Relaxed structures: LaScO3/YScO3 on KTaO3(001)

Each layer is strained to the substrate's lattice, and an alloy is one ordered cell. In a superlattice, the layers' middles were held while the interfaces relaxed.

A superlattice of the two layers (La11O72Sc24Y13), relaxed in r2SCAN:
120
Lattice="5.643 0 0 0 5.643 0 0 0 47.9671" pbc="T T T"
O 3.92 1.103 0.442
O 4.543 3.924 0.442
O 0.528 0.154 2.043
O 2.293 2.976 2.043
La 5.591 2.595 2.069
La 2.873 5.416 2.069
O 3.971 1.142 3.694
O 4.492 3.964 3.694
Sc 2.823 2.817 4.106
Sc 5.641 5.638 4.106
O 1.154 1.667 4.526
O 1.667 4.489 4.526
La 2.763 0.215 6.156
O 3.354 2.669 6.156
La 0.058 3.036 6.156
O 5.111 5.49 6.156
O 1.155 1.67 7.781
O 1.666 4.492 7.781
Sc 0 0 8.207
Sc 2.821 2.821 8.207
O 3.977 1.151 8.633
O 4.488 3.973 8.633
O 0.535 0.152 10.258
La 5.583 2.605 10.258
O 2.287 2.973 10.258
La 2.881 5.426 10.258
O 3.977 1.151 11.884
O 4.488 3.973 11.884
Sc 0 0 12.31
Sc 2.821 2.821 12.31
O 1.155 1.67 12.736
O 1.666 4.492 12.736
La 2.762 0.217 14.362
O 3.356 2.67 14.362
La 0.06 3.038 14.362
O 5.108 5.491 14.362
O 1.152 1.671 15.994
O 1.662 4.489 15.981
Sc 2.82 2.824 16.413
Sc 5.641 5.638 16.413
O 3.973 1.15 16.834
O 4.486 3.971 16.828
La 5.584 2.593 18.442
O 0.536 0.142 18.466
O 2.288 2.988 18.471
La 2.878 5.434 18.469
O 3.993 1.159 20.056
O 4.535 3.946 20.085
Sc 5.635 0.005 20.528
Sc 2.838 2.837 20.521
O 1.196 1.646 20.951
O 1.727 4.547 21.002
Y 2.724 0.309 22.498
O 3.392 2.525 22.527
La 0.053 3.061 22.507
O 4.936 5.468 22.531
O 1.173 1.664 24.031
O 1.777 4.577 24.012
Sc 2.823 2.817 24.533
Sc 0.023 5.631 24.53
O 4.565 3.91 25.018
O 3.985 1.13 25.063
O 0.735 0.317 26.487
Y 5.554 2.496 26.492
O 2.085 3.155 26.472
Y 2.903 5.34 26.454
O 3.897 1.081 27.925
O 4.534 3.911 27.908
Sc 2.806 2.827 28.428
Sc 5.639 5.638 28.432
O 1.068 1.747 28.932
O 1.716 4.556 28.956
Y 2.751 0.313 30.382
O 3.54 2.498 30.381
Y 0.067 3.135 30.39
O 4.912 5.317 30.385
O 1.086 1.742 31.828
O 1.735 4.564 31.828
Sc 0 0 32.337
Sc 2.821 2.821 32.337
O 3.908 1.079 32.846
O 4.557 3.901 32.846
O 0.725 0.325 34.291
Y 5.574 2.508 34.291
O 2.097 3.146 34.291
Y 2.891 5.33 34.291
O 3.908 1.079 35.736
O 4.557 3.901 35.736
Sc 0 0 36.245
Sc 2.821 2.821 36.245
O 1.086 1.742 36.753
O 1.735 4.564 36.753
Y 2.752 0.313 38.198
O 3.546 2.497 38.198
Y 0.069 3.135 38.198
O 4.918 5.318 38.198
O 1.086 1.742 39.642
O 1.735 4.563 39.642
Sc 0.003 0 40.152
Sc 2.818 2.822 40.152
O 3.909 1.081 40.657
O 4.555 3.902 40.657
O 0.731 0.328 42.107
Y 5.566 2.51 42.103
O 2.09 3.15 42.107
Y 2.898 5.331 42.103
O 3.917 1.091 43.536
O 4.547 3.913 43.536
Sc 5.642 0.001 44.059
Sc 2.822 2.822 44.059
O 1.095 1.734 44.592
O 1.725 4.556 44.592
Y 2.738 0.316 46.033
O 3.553 2.501 46.003
Y 0.082 3.138 46.033
O 4.91 5.322 46.003
O 1.126 1.71 47.478
O 1.695 4.532 47.478
Sc 5.619 0.014 47.949
Sc 2.845 2.836 47.949
